Relaxed structures: Fm-3m PbSe(100) on F-43m ZnSe(110)

6 cells of PbSe(100) on 5 of ZnSe(110), with [01-3] along [1-11]; the film is strained by +2.7% and −3.2% in the plane and +0.3% along its normal. The learned potential PET-MAD placed the film on the substrate, for up to three pairs of terminations. DFT then relaxed up to 6 Å on each side of the interface, with the rest of the substrate held and the rest of the film rigid, and the same atoms of each slab alone.

The interface (48 Pb, 98 Se and 50 Zn atoms), relaxed in r2SCAN+rVV10:
196
Lattice="-7.9828 5.6447 0 -3.9914 -11.2894 0 0 0 56" pbc="T T F"
Se -7.986 -6.933 6.612
Se -3.995 -6.933 6.612
Se -7.986 -1.288 6.612
Se -3.995 -1.288 6.612
Se -7.986 4.356 6.612
Zn -5.992 -8.054 7.245
Zn -9.983 -2.409 7.245
Zn -5.992 -2.409 7.245
Zn -2 -2.409 7.245
Zn -5.992 3.236 7.245
Zn -7.982 -5.657 8.681
Zn -3.991 -5.657 8.681
Zn -7.982 -0.012 8.681
Zn -3.991 -0.012 8.681
Zn -7.982 5.633 8.681
Se -9.979 -4.237 8.782
Se -5.988 -4.237 8.782
Se -1.996 -4.237 8.782
Se -5.988 1.408 8.782
Se -1.996 1.408 8.782
Se -7.982 -7.038 10.737
Se -3.991 -7.038 10.737
Se -7.982 -1.393 10.737
Se -3.991 -1.393 10.737
Se -7.982 4.252 10.737
Zn -5.986 -8.457 10.78
Zn -9.977 -2.812 10.78
Zn -5.986 -2.812 10.78
Zn -1.994 -2.812 10.78
Zn -5.986 2.833 10.78
Zn -7.983 -5.645 12.75
Zn -3.991 -5.645 12.75
Se -9.979 -4.234 12.75
Se -5.987 -4.234 12.75
Se -1.996 -4.234 12.75
Zn -7.983 0 12.75
Zn -3.991 0 12.75
Zn 0 0 12.75
Se -5.987 1.411 12.75
Se -1.996 1.411 12.75
Zn -5.987 -8.467 14.746
Se -7.983 -7.056 14.746
Se -3.991 -7.056 14.746
Zn -9.979 -2.822 14.746
Zn -5.987 -2.822 14.746
Zn -1.996 -2.822 14.746
Se -7.983 -1.411 14.746
Se -3.991 -1.411 14.746
Zn -5.987 2.822 14.746
Se -7.983 4.234 14.746
Zn -7.983 -5.645 16.742
Zn -3.991 -5.645 16.742
Se -9.979 -4.234 16.742
Se -5.987 -4.234 16.742
Se -1.996 -4.234 16.742
Zn -7.983 0 16.742
Zn -3.991 0 16.742
Zn 0 0 16.742
Se -5.987 1.411 16.742
Se -1.996 1.411 16.742
Zn -5.987 -8.467 18.737
Se -7.983 -7.056 18.737
Se -3.991 -7.056 18.737
Zn -9.979 -2.822 18.737
Zn -5.987 -2.822 18.737
Zn -1.996 -2.822 18.737
Se -7.983 -1.411 18.737
Se -3.991 -1.411 18.737
Zn -5.987 2.822 18.737
Se -7.983 4.234 18.737
Zn -11.966 -5.637 20.71
Zn -7.978 -5.623 20.697
Zn -3.988 -5.62 20.698
Se -5.986 -4.207 20.731
Se -1.994 -4.214 20.741
Zn -3.995 -0.016 20.737
Se -5.99 1.407 20.73
Se -1.999 1.404 20.724
Se -9.974 -4.211 20.752
Zn -7.992 -0.007 20.765
Zn -5.967 -8.492 22.743
Se -7.987 -7.105 22.654
Se -3.986 -7.083 22.659
Se -8.005 4.213 22.7
Zn -2.008 -2.884 22.819
Zn -9.916 -2.786 22.782
Zn -6.033 -2.789 22.752
Se -3.983 -1.408 22.759
Se -7.976 -1.336 22.816
Zn -6.02 2.792 22.759
Zn -3.968 -10.89 24.215
Zn -7.995 -5.29 24.175
Zn -4.038 -5.277 24.21
Zn -3.96 0.417 24.34
Se -5.934 -9.713 24.842
Se -2.027 -4.218 24.831
Se -9.953 -4.12 24.818
Se -6.027 -4.115 24.771
Se -6.003 1.523 24.797
Zn -7.968 0.011 24.934
Se -7.684 -0.808 27.274
Se -3.558 -8.306 27.922
Pb -6.393 -7.496 27.909
Se -9.553 -6.485 27.855
Pb -2.485 -5.48 27.918
Pb -8.434 -3.688 27.859
Pb -4.383 -1.861 27.904
Pb -6.392 1.972 27.891
Se -1.563 -2.636 27.998
Pb -0.406 0.124 27.952
Se -3.616 1.005 27.971
Se -5.567 -4.643 28.062
Pb -3.501 -8.33 30.845
Se -6.548 -7.448 30.843
Pb -9.486 -6.48 30.83
Se -8.523 -3.628 30.83
Se -4.584 -1.791 30.834
Se -2.477 -5.512 30.883
Pb -5.516 -4.622 30.907
Pb -1.501 -2.687 30.887
Se -0.524 0.147 30.86
Pb -3.535 1.029 30.874
Se -6.54 1.986 30.928
Pb -7.516 -0.813 31.019
Se -3.532 -8.349 34.02
Pb -6.526 -7.409 34.02
Se -9.52 -6.468 34.02
Pb -2.535 -5.527 34.02
Se -5.528 -4.586 34.02
Pb -8.522 -3.646 34.02
Se -1.537 -2.705 34.02
Pb -4.53 -1.764 34.02
Se -7.524 -0.823 34.02
Pb -0.539 0.118 34.02
Se -3.532 1.059 34.02
Pb -6.526 1.999 34.02
Pb -3.532 -8.349 37.103
Se -6.526 -7.409 37.103
Pb -9.52 -6.468 37.103
Se -2.535 -5.527 37.103
Pb -5.528 -4.586 37.103
Se -8.522 -3.646 37.103
Pb -1.537 -2.705 37.103
Se -4.53 -1.764 37.103
Pb -7.524 -0.823 37.103
Se -0.539 0.118 37.103
Pb -3.532 1.059 37.103
Se -6.526 1.999 37.103
Se -3.532 -8.349 40.185
Pb -6.526 -7.409 40.185
Se -9.52 -6.468 40.185
Pb -2.535 -5.527 40.185
Se -5.528 -4.586 40.185
Pb -8.522 -3.646 40.185
Se -1.537 -2.705 40.185
Pb -4.53 -1.764 40.185
Se -7.524 -0.823 40.185
Pb -0.539 0.118 40.185
Se -3.532 1.059 40.185
Pb -6.526 1.999 40.185
Pb -3.532 -8.349 43.267
Se -6.526 -7.409 43.267
Pb -9.52 -6.468 43.267
Se -2.535 -5.527 43.267
Pb -5.528 -4.586 43.267
Se -8.522 -3.646 43.267
Pb -1.537 -2.705 43.267
Se -4.53 -1.764 43.267
Pb -7.524 -0.823 43.267
Se -0.539 0.118 43.267
Pb -3.532 1.059 43.267
Se -6.526 1.999 43.267
Se -3.529 -8.352 46.459
Pb -6.521 -7.412 46.47
Se -9.516 -6.47 46.459
Pb -2.53 -5.531 46.47
Se -5.524 -4.589 46.459
Pb -8.517 -3.649 46.47
Se -1.533 -2.707 46.459
Pb -4.525 -1.767 46.47
Se -7.52 -0.826 46.459
Pb -0.534 0.114 46.47
Se -3.529 1.056 46.459
Pb -6.521 1.996 46.47
Pb -3.54 -8.355 49.346
Pb -9.527 -6.473 49.346
Pb -5.536 -4.592 49.346
Pb -1.544 -2.71 49.346
Pb -7.531 -0.829 49.346
Pb -3.54 1.053 49.346
Se -6.512 -7.416 49.373
Se -2.52 -5.534 49.373
Se -8.507 -3.653 49.373
Se -4.516 -1.771 49.373
Se -0.524 0.111 49.373
Se -6.512 1.992 49.373

The strained slab of Fm-3m PbSe(100) alone (48 Pb and 48 Se atoms), relaxed in r2SCAN+rVV10:
96
Lattice="-7.9828 5.6447 0 -3.9914 -11.2894 0 0 0 34.56" pbc="T T F"
Se -3.445 -8.371 6.539
Se -9.433 -6.492 6.539
Se -5.441 -4.609 6.54
Se -1.449 -2.727 6.54
Se -7.437 -0.847 6.54
Se -3.445 1.035 6.539
Pb -6.612 -7.399 6.598
Pb -2.619 -5.516 6.598
Pb -8.607 -3.636 6.598
Pb -4.616 -1.754 6.598
Pb -0.624 0.13 6.598
Pb -6.611 2.009 6.597
Pb -3.527 -8.351 9.477
Se -6.478 -7.422 9.505
Pb -9.515 -6.471 9.477
Se -2.486 -5.538 9.505
Pb -5.523 -4.59 9.478
Se -8.473 -3.658 9.505
Pb -1.532 -2.707 9.478
Se -4.482 -1.777 9.505
Pb -7.519 -0.827 9.478
Se -0.49 0.106 9.505
Pb -3.527 1.055 9.477
Se -6.478 1.986 9.505
Se -3.523 -8.35 12.656
Pb -6.516 -7.409 12.656
Se -9.51 -6.468 12.656
Pb -2.525 -5.527 12.656
Se -5.518 -4.587 12.656
Pb -8.512 -3.646 12.656
Se -1.527 -2.705 12.656
Pb -4.521 -1.764 12.656
Se -7.514 -0.824 12.656
Pb -0.529 0.117 12.656
Se -3.523 1.058 12.656
Pb -6.516 1.999 12.656
Pb -3.523 -8.35 15.738
Se -6.516 -7.409 15.738
Pb -9.51 -6.468 15.738
Se -2.525 -5.527 15.738
Pb -5.518 -4.587 15.738
Se -8.512 -3.646 15.738
Pb -1.527 -2.705 15.738
Se -4.521 -1.764 15.738
Pb -7.514 -0.824 15.738
Se -0.529 0.117 15.738
Pb -3.523 1.058 15.738
Se -6.516 1.999 15.738
Se -3.523 -8.35 18.82
Pb -6.516 -7.409 18.82
Se -9.51 -6.468 18.82
Pb -2.525 -5.527 18.82
Se -5.518 -4.587 18.82
Pb -8.512 -3.646 18.82
Se -1.527 -2.705 18.82
Pb -4.521 -1.764 18.82
Se -7.514 -0.824 18.82
Pb -0.529 0.117 18.82
Se -3.523 1.058 18.82
Pb -6.516 1.999 18.82
Pb -3.523 -8.35 21.902
Se -6.516 -7.409 21.902
Pb -9.51 -6.468 21.902
Se -2.525 -5.527 21.902
Pb -5.518 -4.587 21.902
Se -8.512 -3.646 21.902
Pb -1.527 -2.705 21.902
Se -4.521 -1.764 21.902
Pb -7.514 -0.824 21.902
Se -0.529 0.117 21.902
Pb -3.523 1.058 21.902
Se -6.516 1.999 21.902
Se -3.519 -8.352 25.094
Pb -6.511 -7.413 25.105
Se -9.506 -6.471 25.094
Pb -2.52 -5.531 25.105
Se -5.515 -4.589 25.094
Pb -8.507 -3.649 25.105
Se -1.523 -2.708 25.094
Pb -4.516 -1.768 25.105
Se -7.51 -0.826 25.094
Pb -0.524 0.114 25.105
Se -3.519 1.056 25.094
Pb -6.511 1.995 25.105
Pb -3.53 -8.355 27.981
Se -6.502 -7.416 28.008
Pb -9.517 -6.474 27.981
Se -2.51 -5.535 28.008
Pb -5.526 -4.592 27.981
Se -8.498 -3.653 28.008
Pb -1.535 -2.711 27.981
Se -4.506 -1.771 28.008
Pb -7.522 -0.829 27.981
Se -0.515 0.11 28.008
Pb -3.53 1.053 27.981
Se -6.502 1.992 28.008
